Relaxed structures: Fm-3m RbCl(110) on Pnma Sb2S3(100)

3 cells of RbCl(110) on 2 of Sb2S3(100), with [1-1-2] along [010]; the film is strained by −1.1% and −4.3% in the plane and +2.1% along its normal. The learned potential PET-MAD placed the film on the substrate, for up to three pairs of terminations. DFT then relaxed up to 6 Å on each side of the interface, with the rest of the substrate held and the rest of the film rigid, and the same atoms of each slab alone.

The interface (24 Cl, 24 Rb, 48 S and 32 Sb atoms), relaxed in r2SCAN+rVV10:
128
Lattice="7.6777 0 0 0 11.2201 0 0 0 53.76" pbc="T T F"
S 0.951 2.081 6.507
S 4.79 2.081 6.507
Sb 2.872 0.428 7.197
Sb 6.71 0.428 7.197
S 2.871 4.945 7.248
S 6.71 4.945 7.248
S 0.956 9.772 8.324
S 4.794 9.772 8.324
Sb 0.952 3.829 8.435
Sb 4.791 3.829 8.435
Sb 2.875 7.598 9.185
Sb 6.714 7.598 9.185
S 2.875 1.307 9.467
S 6.713 1.307 9.467
S 0.954 6.249 10.219
S 4.793 6.249 10.219
Sb 0.949 10.801 10.56
Sb 4.788 10.801 10.56
S 2.873 9.023 11.236
S 6.712 9.023 11.236
S 0.96 3.47 12.238
S 4.799 3.47 12.238
Sb 2.879 5.224 12.89
Sb 6.718 5.224 12.89
S 2.879 0.681 13.162
S 6.718 0.681 13.162
S 0.96 6.979 14.011
S 4.799 6.979 14.011
Sb 0.96 1.948 14.255
Sb 4.799 1.948 14.255
Sb 2.879 9.272 14.911
Sb 6.718 9.272 14.911
S 2.879 4.241 15.156
S 6.718 4.241 15.156
S 0.96 10.539 16.004
S 4.799 10.539 16.004
Sb 0.96 5.997 16.276
Sb 4.799 5.997 16.276
S 2.879 7.751 16.928
S 6.718 7.751 16.928
S 0.96 2.14 17.959
S 4.799 2.14 17.959
Sb 2.879 0.387 18.612
Sb 6.718 0.387 18.612
S 2.879 4.929 18.883
S 6.718 4.929 18.883
S 0.96 9.851 19.732
S 4.799 9.851 19.732
Sb 0.96 3.662 19.977
Sb 4.799 3.662 19.977
Sb 2.879 7.558 20.633
Sb 6.718 7.558 20.633
S 2.879 1.369 20.877
S 6.718 1.369 20.877
S 0.96 6.291 21.726
S 4.799 6.291 21.726
Sb 0.96 10.834 21.998
Sb 4.799 10.834 21.998
S 2.879 9.08 22.65
S 6.718 9.08 22.65
S 0.986 3.441 23.647
S 4.768 3.438 23.691
Sb 2.884 5.166 24.292
Sb 6.675 5.304 24.377
S 2.887 0.662 24.628
S 6.718 0.67 24.653
S 0.912 6.943 25.419
S 4.846 6.92 25.498
Sb 4.804 1.911 25.691
Sb 0.935 2.072 25.714
Sb 2.865 9.504 26.255
Sb 6.729 9.371 26.52
S 6.774 4.149 26.56
S 2.841 4.218 26.579
Sb 1.035 5.876 27.601
S 1.017 10.541 27.61
S 4.735 10.591 27.55
Sb 4.789 6.213 27.897
S 2.854 7.756 28.189
S 6.713 7.764 28.476
Cl 1.721 3.21 30.517
Rb 4.085 1.102 30.629
Rb 6.777 4.83 30.896
Cl 4.237 6.652 30.94
Rb 1.494 8.758 30.925
Cl 6.71 10.683 30.886
Rb 0.383 1.276 33.053
Cl 5.41 2.989 33.057
Rb 2.872 4.862 33.13
Cl 0.322 6.758 33.121
Rb 5.464 8.708 33.098
Cl 2.897 10.578 33.105
Rb 4.171 1.185 35.483
Cl 1.612 3.054 35.483
Rb 6.731 4.925 35.483
Cl 4.171 6.795 35.483
Rb 1.612 8.665 35.483
Cl 6.731 10.535 35.483
Rb 0.333 1.185 37.848
Cl 5.451 3.054 37.848
Rb 2.892 4.925 37.848
Cl 0.333 6.795 37.848
Rb 5.451 8.665 37.848
Cl 2.892 10.535 37.848
Rb 4.171 1.185 40.213
Cl 1.612 3.054 40.213
Rb 6.731 4.925 40.213
Cl 4.171 6.795 40.213
Rb 1.612 8.665 40.213
Cl 6.731 10.535 40.213
Rb 0.333 1.185 42.578
Cl 5.451 3.054 42.578
Rb 2.892 4.925 42.578
Cl 0.333 6.795 42.578
Rb 5.451 8.665 42.578
Cl 2.892 10.535 42.578
Rb 4.177 1.188 44.962
Cl 1.613 3.051 44.99
Rb 6.736 4.928 44.962
Cl 4.172 6.791 44.99
Rb 1.618 8.668 44.962
Cl 6.731 10.531 44.99
Rb 0.33 1.182 47.248
Rb 2.89 4.922 47.248
Rb 5.449 8.662 47.248
Cl 5.454 3.058 47.251
Cl 0.336 6.798 47.251
Cl 2.895 10.538 47.251

The strained slab of Fm-3m RbCl(110) alone (24 Cl and 24 Rb atoms), relaxed in r2SCAN+rVV10:
48
Lattice="7.6777 0 0 0 11.2201 0 0 0 30.24" pbc="T T F"
Rb 4.173 1.178 6.913
Cl 1.615 3.041 6.911
Rb 6.732 4.91 6.914
Cl 4.174 6.789 6.902
Rb 1.61 8.653 6.921
Cl 6.744 10.537 6.894
Rb 0.342 1.172 9.201
Cl 5.458 3.041 9.174
Rb 2.901 4.912 9.188
Cl 0.342 6.779 9.174
Rb 5.468 8.661 9.176
Cl 2.902 10.523 9.172
Rb 4.176 1.177 11.58
Cl 1.616 3.047 11.58
Rb 6.735 4.917 11.58
Cl 4.176 6.787 11.58
Rb 1.616 8.657 11.58
Cl 6.735 10.527 11.58
Rb 0.337 1.177 13.944
Cl 5.455 3.047 13.944
Rb 2.896 4.917 13.944
Cl 0.337 6.787 13.944
Rb 5.455 8.657 13.944
Cl 2.896 10.527 13.944
Rb 4.176 1.177 16.309
Cl 1.616 3.047 16.309
Rb 6.735 4.917 16.309
Cl 4.176 6.787 16.309
Rb 1.616 8.657 16.309
Cl 6.735 10.527 16.309
Rb 0.337 1.177 18.674
Cl 5.455 3.047 18.674
Rb 2.896 4.917 18.674
Cl 0.337 6.787 18.674
Rb 5.455 8.657 18.674
Cl 2.896 10.527 18.674
Rb 4.181 1.18 21.058
Cl 1.617 3.044 21.086
Rb 6.74 4.92 21.058
Cl 4.176 6.784 21.086
Rb 1.622 8.66 21.058
Cl 6.736 10.524 21.086
Rb 0.334 1.175 23.344
Cl 5.458 3.051 23.346
Rb 2.894 4.915 23.344
Cl 0.34 6.791 23.346
Rb 5.453 8.655 23.344
Cl 2.899 10.531 23.346
